Relaxed point defects in Mg3ZnSe4 (P-43m)

Each is one defect in a periodic cell, named by the atoms that it adds and removes. Nearby atoms may have rearranged, and its site needn't be the most stable one. Unless it was free, the lattice is the bulk crystal's, which may come from another functional.

Zn in place of one Se atom (Mg18Se23Zn7, charge -4), loosely relaxed in r2SCAN+rVV10:
48
Lattice="-5.8575 -5.8575 5.8575 -5.8575 5.8575 5.8575 -5.8575 0 -11.715" pbc="T T T"
Se -7.346 1.485 -7.404
Se -10.309 4.403 -7.224
Zn -5.669 0.172 -6.117
Mg -8.821 2.89 -5.884
Mg -8.867 -2.783 -5.83
Zn -10.517 -4.799 -4.725
Se -7.092 -1.16 -4.711
Se -10.343 1.35 -4.48
Zn -9.225 -3.391 -3.381
Mg -6.344 -3.028 -3.087
Mg -8.999 -0.432 -3.145
Mg -11.669 -2.844 -2.986
Mg -5.872 2.762 -2.978
Mg -11.77 2.922 -3.012
Mg -2.919 -0.04 -2.921
Mg -14.666 -0.036 -2.787
Se -7.41 1.264 -1.563
Se -4.563 -1.516 -1.545
Se -10.217 4.294 -1.478
Se -13.203 1.538 -1.429
Se -10.566 -1.176 -1.248
Mg -8.962 -3.053 -0.504
Zn -5.936 -0.072 -0.088
Mg -8.794 2.785 -0.022
Zn -11.916 0.188 0.185
Se -10.149 -4.404 1.341
Se -7.437 -1.509 1.256
Se -4.492 1.372 1.354
Se -13.163 -1.543 1.485
Se -7.285 4.268 1.473
Se -10.35 1.498 1.559
Mg -2.916 -0.049 2.835
Mg -6.02 -2.96 2.854
Mg -8.859 -0.1 2.873
Mg -14.579 0.019 2.991
Mg -5.789 2.868 3.011
Se -4.548 -1.381 4.284
Se -7.266 -4.494 4.401
Se -10.292 -1.578 4.416
Se -7.393 1.386 4.385
Se -12.914 1.196 4.652
Mg -8.734 -3.05 5.803
Zn -5.942 -0.038 5.814
Mg -8.84 2.971 5.853
Zn -11.554 -0.159 6.05
Se -7.292 4.425 7.225
Se -7.413 -1.395 7.258
Se -10.23 1.425 7.378

Zn in place of one Se atom (Mg18Se23Zn7, charge -2), relaxed in r2SCAN+rVV10:
48
Lattice="-5.8575 -5.8575 5.8575 -5.8575 5.8575 5.8575 -5.8575 0 -11.715" pbc="T T T"
Se -7.21 -1.348 -10.335
Mg -8.718 -0.075 -8.738
Se -10.199 -1.556 -7.173
Se -7.53 1.426 -7.035
Zn -5.955 -0.062 -5.866
Zn -11.628 -0.046 -5.853
Mg -8.92 3.055 -5.705
Mg -8.926 -3.477 -5.595
Se -7.349 -1.544 -4.463
Se -4.517 1.417 -4.472
Se -13.092 -1.406 -4.403
Zn -10.986 -4.526 -4.278
Se -10.34 1.442 -4.34
Mg -3.009 -0.068 -3.074
Mg -8.804 -0.073 -2.971
Mg -5.915 -2.947 -2.914
Mg -14.578 0.027 -2.94
Mg -11.769 3.022 -2.914
Mg -11.893 -2.953 -2.615
Se -4.404 -1.472 -1.456
Se -7.304 1.408 -1.477
Se -10.26 4.578 -1.524
Se -13.074 1.418 -1.427
Se -10.279 -1.406 -1.331
Zn -5.827 0.003 -0.073
Mg -8.848 2.962 -0.117
Mg -8.778 -2.936 0.065
Zn -11.723 0.015 0.063
Se -7.267 -1.352 1.411
Se -4.365 1.337 1.389
Se -7.285 4.343 1.379
Se -13.166 -1.355 1.524
Se -10.261 1.474 1.45
Mg -14.655 0.476 2.779
Mg -5.844 2.812 2.843
Mg -11.714 -2.905 2.936
Mg -5.813 -2.843 2.902
Mg -8.791 0.009 2.958
Se -7.439 -4.357 4.1
Se -4.399 4.333 4.242
Se -7.244 1.392 4.442
Se -10.231 -1.472 4.483
Se -13.072 1.439 4.566
Zn -5.479 -5.383 5.313
Mg -8.632 -3.008 5.895
Zn -11.651 -0.027 5.917
Mg -8.685 2.961 5.903
Se -10.236 1.463 7.299

Zn in place of one Se atom (Mg18Se23Zn7, charge +4), relaxed in r2SCAN+rVV10:
48
Lattice="-5.8575 -5.8575 5.8575 -5.8575 5.8575 5.8575 -5.8575 0 -11.715" pbc="T T T"
Se -7.384 1.345 -7.321
Mg -8.467 -2.607 -6.287
Zn -5.671 0.206 -6.099
Mg -8.917 2.863 -5.9
Se -10.358 1.37 -4.509
Se -4.472 1.348 -4.414
Se -7.303 -1.511 -4.339
Mg -8.82 0.181 -2.978
Mg -11.724 2.859 -3.041
Mg -5.869 2.861 -2.955
Mg -2.934 -0.025 -2.917
Zn -8.556 -2.723 -2.711
Mg -12.161 -2.62 -2.665
Se -7.343 -4.355 -1.482
Se -10.216 -1.513 -1.494
Se -13.15 1.343 -1.511
Se -4.417 -1.405 -1.4
Se -7.314 1.441 -1.448
Se -10.371 4.33 -1.43
Zn -5.906 -0.014 -0.036
Mg -8.808 2.857 0.018
Mg -8.808 -2.952 0.226
Zn -11.936 0.191 0.205
Se -13.168 -1.532 1.33
Se -7.27 -1.425 1.433
Se -10.248 1.321 1.412
Se -4.518 1.434 1.354
Se -7.355 4.418 1.394
Se -1.472 -1.446 1.453
Mg -3.079 0.003 2.809
Mg -5.882 -2.963 2.895
Mg -11.46 2.885 2.936
Mg -5.911 2.885 2.871
Mg -8.734 -0.046 2.967
Mg -14.296 -0.472 3.273
Se -7.307 -4.424 4.408
Se -10.328 -1.46 4.353
Se -4.499 -1.436 4.389
Se -7.309 1.446 4.416
Se -4.444 4.406 4.356
Zn -6.25 5.465 5.477
Mg -8.865 -2.981 5.815
Zn -5.932 -0.009 5.789
Mg -8.807 2.905 5.839
Zn -11.514 -0.27 6.047
Se -7.374 -1.424 7.19
Se -10.351 1.442 7.22
Mg -8.888 0.012 8.678

Zn in place of one Se atom (Mg18Se23Zn7, charge -3, atomic moments summing to 0.3 μB), loosely relaxed in r2SCAN+rVV10:
48
Lattice="-5.8575 -5.8575 5.8575 -5.8575 5.8575 5.8575 -5.8575 0 -11.715" pbc="T T T"
Mg -8.653 0.164 -8.888
Se -7.072 1.501 -7.404
Se -10.18 -1.069 -7.286
Zn -5.76 0.04 -5.943
Mg -8.612 2.85 -5.902
Mg -8.812 -2.832 -5.838
Zn -11.725 0.082 -5.768
Zn -10.812 -4.264 -5.508
Zn -11.152 5.15 -5.302
Se -7.206 -1.326 -4.469
Se -10.215 1.5 -4.387
Se -13.153 -1.279 -4.307
Mg -11.352 -2.995 -3.221
Mg -8.754 0.006 -2.921
Mg -2.986 0.048 -2.863
Mg -11.677 2.946 -2.857
Mg -14.731 0.094 -2.679
Se -10.188 4.504 -1.505
Se -4.503 -1.509 -1.446
Se -10.223 -1.41 -1.402
Se -7.268 1.428 -1.391
Se -13.026 1.461 -1.34
Mg -8.697 -2.918 0.013
Zn -5.882 -0.089 0.036
Zn -11.677 -0.048 0.038
Mg -8.821 2.962 -0.026
Se -4.451 1.434 1.335
Se -10.276 -4.374 1.433
Se -13.165 -1.391 1.46
Se -10.24 1.421 1.457
Se -7.363 4.424 1.472
Se -7.168 -1.535 1.567
Mg -15.122 0.382 2.364
Mg -11.723 -2.887 2.943
Mg -8.767 -0.075 2.929
Mg -5.942 2.801 2.867
Mg -11.817 2.866 2.89
Mg -5.635 -3.05 3.431
Se -13.289 1.367 4.315
Se -4.346 4.074 4.284
Se -7.453 -4.413 4.531
Se -10.341 -1.37 4.476
Se -7.377 1.416 4.464
Mg -8.763 -2.799 5.918
Zn -11.858 0.073 5.851
Mg -8.967 2.802 5.915
Se -10.424 1.371 7.421
Se -7.457 4.19 7.361

Zn in place of one Se atom (Mg18Se23Zn7, charge -1, atomic moments summing to 0.3 μB), loosely relaxed in r2SCAN+rVV10:
48
Lattice="-5.8575 -5.8575 5.8575 -5.8575 5.8575 5.8575 -5.8575 0 -11.715" pbc="T T T"
Se -7.123 -1.261 -10.346
Mg -8.717 -0.038 -8.776
Se -10.217 -1.505 -7.253
Se -7.479 1.422 -7.071
Zn -11.638 -0.049 -5.853
Mg -9.008 -3.352 -5.788
Zn -6.01 -0.095 -5.814
Mg -8.91 3.038 -5.736
Se -4.564 1.425 -4.464
Se -7.439 -1.601 -4.441
Se -12.995 -1.544 -4.421
Se -10.343 1.442 -4.357
Zn -10.865 -4.626 -4.319
Mg -3.019 -0.046 -3.077
Mg -14.514 -0.061 -3.012
Mg -5.905 -2.927 -2.897
Mg -8.826 -0.055 -2.946
Mg -11.772 3.014 -2.917
Mg -11.743 -3.001 -2.58
Se -4.4 -1.451 -1.451
Se -7.305 1.414 -1.481
Se -13.119 1.402 -1.449
Se -10.309 4.497 -1.414
Se -7.22 -4.388 -1.268
Se -10.287 -1.372 -1.286
Zn -5.833 0.008 -0.074
Mg -8.817 2.924 -0.058
Mg -8.796 -2.919 0.1
Zn -11.761 0.046 0.087
Se -7.267 -1.344 1.417
Se -4.377 1.359 1.378
Se -7.276 4.38 1.382
Se -13.254 -1.296 1.539
Se -10.281 1.467 1.473
Mg -5.86 2.823 2.842
Mg -11.763 -2.864 2.928
Mg -5.813 -2.863 2.861
Mg -8.781 0.023 2.97
Mg -14.728 0.336 3.024
Se -7.415 -4.366 4.114
Se -10.249 -1.452 4.463
Se -7.241 1.407 4.466
Mg -8.685 -2.994 5.846
Zn -11.623 -0.005 5.922
Mg -8.648 3.027 5.899
Se -10.17 1.463 7.293
Se -10.231 -1.525 10.072
Zn -11.323 0.439 11.103

Zn in place of one Se atom (Mg36Se47Zn13), relaxed in r2SCAN+rVV10:
96
Lattice="5.8575 11.715 5.8575 5.8575 5.8575 -11.715 -5.8575 11.715 -5.8575" pbc="T T T"
Mg 2.896 11.75 -14.597
Mg -0.043 14.718 -14.648
Mg 2.919 23.386 -14.594
Se 1.5 16.295 -13.312
Se 4.472 13.11 -13.098
Se 4.411 24.868 -13.104
Mg 2.925 14.708 -11.813
Zn -0.075 11.791 -11.68
Zn 0.038 17.553 -11.73
Mg 2.88 20.513 -11.747
Zn 5.849 23.46 -11.66
Zn 5.055 6.333 -11.18
Se 4.376 10.262 -10.324
Se 1.457 13.197 -10.338
Se -1.38 16.125 -10.272
Se 4.407 16.148 -10.299
Se 1.439 18.989 -10.283
Se 7.239 19.022 -10.26
Se 4.366 22.024 -10.297
Se 7.295 13.115 -10.245
Se 7.273 24.912 -10.249
Mg 5.711 8.486 -9.059
Mg 2.915 11.715 -8.823
Mg 5.8 14.608 -8.807
Mg 0.102 14.69 -8.771
Mg 8.675 17.518 -8.817
Mg 2.951 17.589 -8.764
Mg 5.794 20.528 -8.789
Mg 2.896 23.451 -8.768
Mg -0.021 8.805 -8.74
Mg 0.016 20.47 -8.746
Mg -2.935 11.734 -8.63
Se 7.185 10.093 -7.471
Se 10.003 19.07 -7.356
Se 4.395 7.201 -7.285
Se 1.497 10.25 -7.275
Se -1.263 13.137 -7.284
Se 4.41 13.103 -7.291
Se 7.202 16.114 -7.294
Se 7.156 22.086 -7.295
Se 4.388 24.919 -7.277
Se 1.48 16.193 -7.21
Se 4.41 19.032 -7.245
Se 1.43 22.002 -7.244
Zn 5.81 11.548 -5.95
Mg 8.625 14.54 -5.876
Mg 8.619 20.587 -5.882
Mg 2.894 2.93 -5.787
Mg 2.934 8.702 -5.821
Mg -2.932 8.881 -5.787
Zn 0.116 11.69 -5.837
Mg 2.971 14.636 -5.825
Zn 5.845 17.584 -5.846
Mg 2.94 20.543 -5.785
Zn -0.057 5.851 -5.739
Zn 0.104 17.665 -5.742
Mg -2.599 14.544 -5.648
Zn -4.404 12.686 -4.852
Se 7.168 13.018 -4.463
Se -1.258 10.237 -4.393
Se 4.422 10.21 -4.409
Se 1.492 13.137 -4.371
Se 4.435 16.166 -4.388
Se 7.245 19.009 -4.393
Se 4.41 22.063 -4.35
Se 1.496 7.176 -4.33
Se 9.972 16.016 -4.332
Se -1.278 16.205 -4.308
Se 1.449 19.131 -4.263
Mg -2.627 11.855 -3.005
Mg 0.099 8.719 -2.855
Mg 2.971 11.674 -2.882
Mg 5.826 14.587 -2.922
Mg 2.964 17.613 -2.857
Mg -0.006 2.891 -2.792
Mg 2.976 5.731 -2.797
Mg 0.136 14.676 -2.836
Mg 8.613 17.516 -2.808
Mg 0.05 20.678 -2.671
Se 4.466 7.251 -1.359
Se 1.482 10.259 -1.354
Se 4.431 13.117 -1.356
Se -1.325 13.209 -1.351
Se 7.157 16.085 -1.321
Se 1.499 16.191 -1.318
Se 4.435 19.045 -1.333
Se 1.529 4.238 -1.212
Se 1.383 22.301 -1.068
Zn 0.043 5.801 0.041
Zn 0.036 11.699 0.034
Mg 2.987 8.756 0.084
Zn 5.88 11.714 0.073
Mg 2.966 14.639 0.089
Se 4.462 10.281 1.515
Se 7.289 13.137 1.533
Se 4.428 16.132 1.566

Zn in place of one Se atom (Mg36Se47Zn13, charge +2), relaxed in r2SCAN+rVV10:
96
Lattice="5.8575 11.715 5.8575 5.8575 5.8575 -11.715 -5.8575 11.715 -5.8575" pbc="T T T"
Mg 2.95 11.708 -14.621
Mg 0.023 14.609 -14.63
Se 1.415 16.167 -13.146
Mg 2.899 8.789 -11.685
Zn 0.004 11.722 -11.694
Mg 2.928 14.645 -11.713
Mg -2.918 14.66 -11.71
Zn 0.002 17.57 -11.673
Mg 2.956 20.521 -11.569
Se 4.464 10.274 -10.301
Se 1.441 13.149 -10.273
Se -1.422 16.146 -10.266
Se 4.415 16.167 -10.292
Se 1.424 18.989 -10.254
Se 4.463 22.042 -10.239
Mg 2.892 5.882 -8.774
Mg 0.006 8.802 -8.773
Mg -2.92 11.739 -8.821
Mg 2.943 11.709 -8.792
Mg 0.001 14.634 -8.778
Mg 5.861 14.676 -8.791
Mg 2.922 17.564 -8.75
Mg 5.801 8.861 -8.707
Mg 0 20.487 -8.75
Mg 5.865 20.516 -8.745
Mg 2.936 23.432 -8.735
Se 4.461 7.267 -7.295
Se 1.452 10.29 -7.28
Se 7.379 10.292 -7.277
Se -1.436 13.125 -7.259
Se 4.462 13.132 -7.306
Se 1.421 16.119 -7.258
Se 7.294 16.159 -7.283
Se 4.431 18.996 -7.277
Se 10.262 19.028 -7.308
Se 1.427 21.991 -7.267
Se 7.298 22.016 -7.259
Se 4.442 24.871 -7.26
Zn 11.323 17.193 -6.238
Zn 0.015 5.863 -5.851
Mg 2.94 8.776 -5.859
Zn 0.041 11.713 -5.857
Mg 2.966 14.629 -5.86
Mg -2.845 14.718 -5.917
Zn 0.056 17.624 -5.89
Zn 5.851 17.572 -5.855
Mg 2.944 20.502 -5.851
Mg -2.919 8.754 -5.836
Zn 5.825 11.764 -5.8
Mg 8.749 14.635 -5.84
Se 1.442 7.292 -4.42
Se -1.432 10.311 -4.445
Se 4.458 10.26 -4.436
Se 1.462 13.132 -4.437
Se 7.295 13.127 -4.404
Se 4.447 16.133 -4.431
Se 10.273 16.135 -4.391
Se 1.452 18.986 -4.419
Se 7.269 19.004 -4.422
Se 4.436 22.006 -4.42
Se -1.418 16.149 -4.336
Zn -3.182 14.375 -3.187
Mg 0.029 2.928 -2.957
Mg 0.016 20.497 -2.964
Mg 2.925 5.853 -2.919
Mg 0.002 8.79 -2.934
Mg 2.965 11.707 -2.938
Mg 5.863 14.645 -2.913
Mg 0.148 14.663 -2.902
Mg 2.979 17.575 -2.922
Mg -2.846 11.643 -2.847
Se 1.419 4.414 -1.399
Se -1.415 7.3 -1.418
Se 4.409 7.275 -1.398
Se 1.422 10.311 -1.445
Se 4.437 13.137 -1.427
Se -1.42 13.228 -1.42
Se 7.292 16.149 -1.42
Se 1.478 16.183 -1.395
Se 4.452 19.014 -1.415
Se -1.386 19.058 -1.387
Se 1.46 21.998 -1.438
Zn 0.013 5.892 0.003
Mg 2.922 8.819 0
Zn 5.858 11.713 -0.005
Mg 2.971 14.656 0.009
Zn 0.021 17.581 0.018
Zn 0.06 11.681 0.06
Se 1.429 7.315 1.427
Se 4.429 10.302 1.436
Se 7.292 13.146 1.411
Se 1.418 13.185 1.419
Se 4.454 16.157 1.444
Se 1.449 18.992 1.449
Mg 2.89 11.726 2.891
Mg 2.96 5.997 2.959

Zn in place of one Se atom (Mg36Se47Zn13, charge +1, atomic moments summing to 0.4 μB), relaxed in r2SCAN+rVV10:
96
Lattice="5.8575 11.715 5.8575 5.8575 5.8575 -11.715 -5.8575 11.715 -5.8575" pbc="T T T"
Mg 2.925 11.71 -14.629
Se 1.434 16.229 -13.225
Mg 2.916 14.677 -11.759
Zn -0.013 11.735 -11.701
Zn 0.016 17.569 -11.694
Mg 2.962 20.522 -11.659
Se 4.454 10.252 -10.319
Se 1.434 13.169 -10.301
Se -1.424 16.145 -10.285
Se 4.425 16.156 -10.326
Se 1.434 19.007 -10.293
Se 4.447 22.036 -10.258
Se 7.29 24.865 -10.268
Mg 8.714 17.526 -8.852
Mg -0.013 8.795 -8.784
Mg 2.928 11.721 -8.814
Mg -0.003 14.641 -8.784
Mg 5.832 14.64 -8.82
Mg 2.94 17.574 -8.802
Mg 0.001 20.499 -8.787
Mg 5.865 20.512 -8.773
Mg 2.929 23.445 -8.762
Mg 5.848 26.36 -8.801
Mg 5.752 8.985 -8.577
Se 10.167 19.001 -7.373
Se 4.449 7.245 -7.319
Se 1.452 10.282 -7.296
Se -1.453 13.122 -7.256
Se 4.434 13.126 -7.309
Se 1.443 16.138 -7.304
Se 7.248 16.127 -7.306
Se 4.427 19.006 -7.298
Se 1.422 22.006 -7.286
Se 7.273 22.021 -7.261
Se 4.432 24.885 -7.272
Se 7.35 10.339 -7.239
Zn 11.409 17.402 -6.034
Mg 2.917 2.937 -5.851
Mg 2.92 8.752 -5.855
Zn 0.039 11.713 -5.864
Mg 2.952 14.645 -5.873
Mg 8.7 14.582 -5.888
Zn 0.073 17.617 -5.893
Zn 5.841 17.565 -5.88
Mg 2.946 20.525 -5.871
Mg 8.736 20.482 -5.861
Zn -0.014 5.861 -5.838
Zn 5.828 11.727 -5.828
Mg -2.717 14.763 -5.807
Zn -4.611 12.893 -4.711
Se -1.458 10.328 -4.452
Se 1.433 7.265 -4.407
Se 4.421 10.253 -4.444
Se 1.452 13.142 -4.445
Se 7.244 13.122 -4.404
Se 4.431 16.147 -4.435
Se 10.171 16.064 -4.427
Se -1.313 16.227 -4.366
Se 1.47 19.02 -4.441
Se 7.25 18.996 -4.434
Se 4.426 22.024 -4.418
Mg -0.001 20.483 -2.964
Mg 2.92 5.818 -2.899
Mg -0.008 8.793 -2.94
Mg 2.947 11.707 -2.94
Mg 0.106 14.677 -2.91
Mg 5.839 14.653 -2.913
Mg -2.898 17.62 -2.931
Mg 2.956 17.593 -2.929
Mg 8.726 17.559 -2.945
Mg 2.897 23.429 -2.936
Mg -2.741 11.779 -2.822
Se 1.443 4.34 -1.351
Se -1.421 7.288 -1.428
Se 4.435 7.266 -1.439
Se 1.428 10.289 -1.447
Se 4.423 13.137 -1.423
Se -1.341 13.236 -1.377
Se 1.479 16.183 -1.395
Se 7.265 16.153 -1.409
Se -1.41 19.022 -1.417
Se 4.436 19.023 -1.406
Se 1.399 21.994 -1.442
Zn 0.016 5.873 -0.006
Mg 2.934 8.781 -0.027
Zn 0.038 11.711 0.005
Zn 5.848 11.71 -0.003
Mg 2.955 14.649 0.02
Zn 0.012 17.583 0.01
Mg 2.899 20.499 0
Se 1.435 7.286 1.417
Se 4.423 10.273 1.414
Se 7.277 13.14 1.423
Se 1.416 13.163 1.417
Se 4.444 16.147 1.463
Mg 5.856 14.615 2.933

Zn in place of one Se atom (Mg36Se47Zn13, charge +3, atomic moments summing to 0.4 μB), relaxed in r2SCAN+rVV10:
96
Lattice="5.8575 11.715 5.8575 5.8575 5.8575 -11.715 -5.8575 11.715 -5.8575" pbc="T T T"
Mg 3.134 17.35 -14.429
Se 4.421 13.141 -13.139
Se 1.385 16.144 -13.134
Se 4.478 24.913 -13.091
Zn 5.845 11.757 -11.7
Mg 2.895 14.604 -11.718
Zn -0.023 17.551 -11.653
Zn 5.877 23.425 -11.69
Mg 2.938 20.505 -11.507
Se 4.443 10.269 -10.311
Se 1.418 13.125 -10.281
Se 7.269 13.18 -10.298
Se -1.446 16.127 -10.264
Se 4.389 16.134 -10.3
Se 7.302 24.835 -10.265
Se 1.403 18.963 -10.239
Se 4.465 22.029 -10.233
Mg 2.911 11.696 -8.804
Mg 8.811 11.913 -8.758
Mg -0.017 14.606 -8.8
Mg 5.853 14.668 -8.781
Mg 8.792 23.397 -8.769
Mg 5.865 26.307 -8.79
Mg 2.925 17.554 -8.746
Mg -0.003 20.479 -8.739
Mg 5.857 20.5 -8.736
Mg 2.938 23.411 -8.724
Mg 5.682 8.977 -8.582
Se 4.445 7.245 -7.288
Se 1.436 10.271 -7.291
Se 7.412 10.285 -7.279
Se -1.438 13.102 -7.264
Se 4.446 13.109 -7.315
Se 1.416 16.089 -7.274
Se 7.287 16.153 -7.29
Se 4.422 18.985 -7.274
Se 10.261 19.025 -7.304
Se 1.42 21.979 -7.263
Se 7.291 21.999 -7.26
Se 4.434 24.864 -7.266
Zn 11.322 17.193 -6.231
Mg -2.732 14.836 -6.03
Zn 0.157 17.694 -5.969
Mg 2.908 8.748 -5.865
Zn 0.047 11.689 -5.865
Mg 2.969 14.622 -5.857
Zn 5.848 17.566 -5.856
Zn 5.841 23.417 -5.854
Mg 8.747 14.64 -5.846
Mg 2.946 20.502 -5.849
Mg 8.742 20.483 -5.834
Zn 5.741 11.836 -5.7
Se -1.431 10.282 -4.46
Se 1.47 13.106 -4.451
Se 1.429 7.267 -4.428
Se 4.438 10.23 -4.438
Se 7.307 13.123 -4.395
Se 4.449 16.121 -4.435
Se 10.264 16.131 -4.391
Se 1.461 18.982 -4.402
Se 7.26 18.994 -4.426
Se 4.426 22.003 -4.419
Se -1.423 16.146 -4.304
Mg -0.011 8.743 -2.951
Zn -2.973 14.586 -2.979
Mg 0.012 20.499 -2.96
Mg 2.918 23.446 -2.97
Mg 2.9 5.837 -2.931
Mg 2.967 11.699 -2.932
Mg 0.204 14.65 -2.918
Mg 5.865 14.646 -2.906
Mg 2.989 17.553 -2.916
Mg 8.735 17.587 -2.929
Mg 5.842 20.497 -2.931
Se 1.418 10.273 -1.467
Se 1.389 4.417 -1.397
Se 4.399 7.251 -1.405
Se 4.438 13.127 -1.433
Se -1.449 13.269 -1.448
Se 7.286 16.15 -1.419
Se 1.478 16.173 -1.39
Se 4.442 19.006 -1.415
Se 1.453 21.996 -1.436
Mg 2.934 8.808 0.002
Zn 5.857 11.709 -0.005
Mg 2.978 14.646 0.001
Mg 8.78 14.646 -0.009
Zn 5.852 17.563 0
Mg 2.916 20.451 0.013
Zn 0.169 11.541 0.165
Se 4.426 10.295 1.434
Se 7.283 13.141 1.408
Se 1.416 13.178 1.416
Se 4.446 16.143 1.445
Mg 2.898 11.722 2.898
Mg 5.878 14.627 2.896
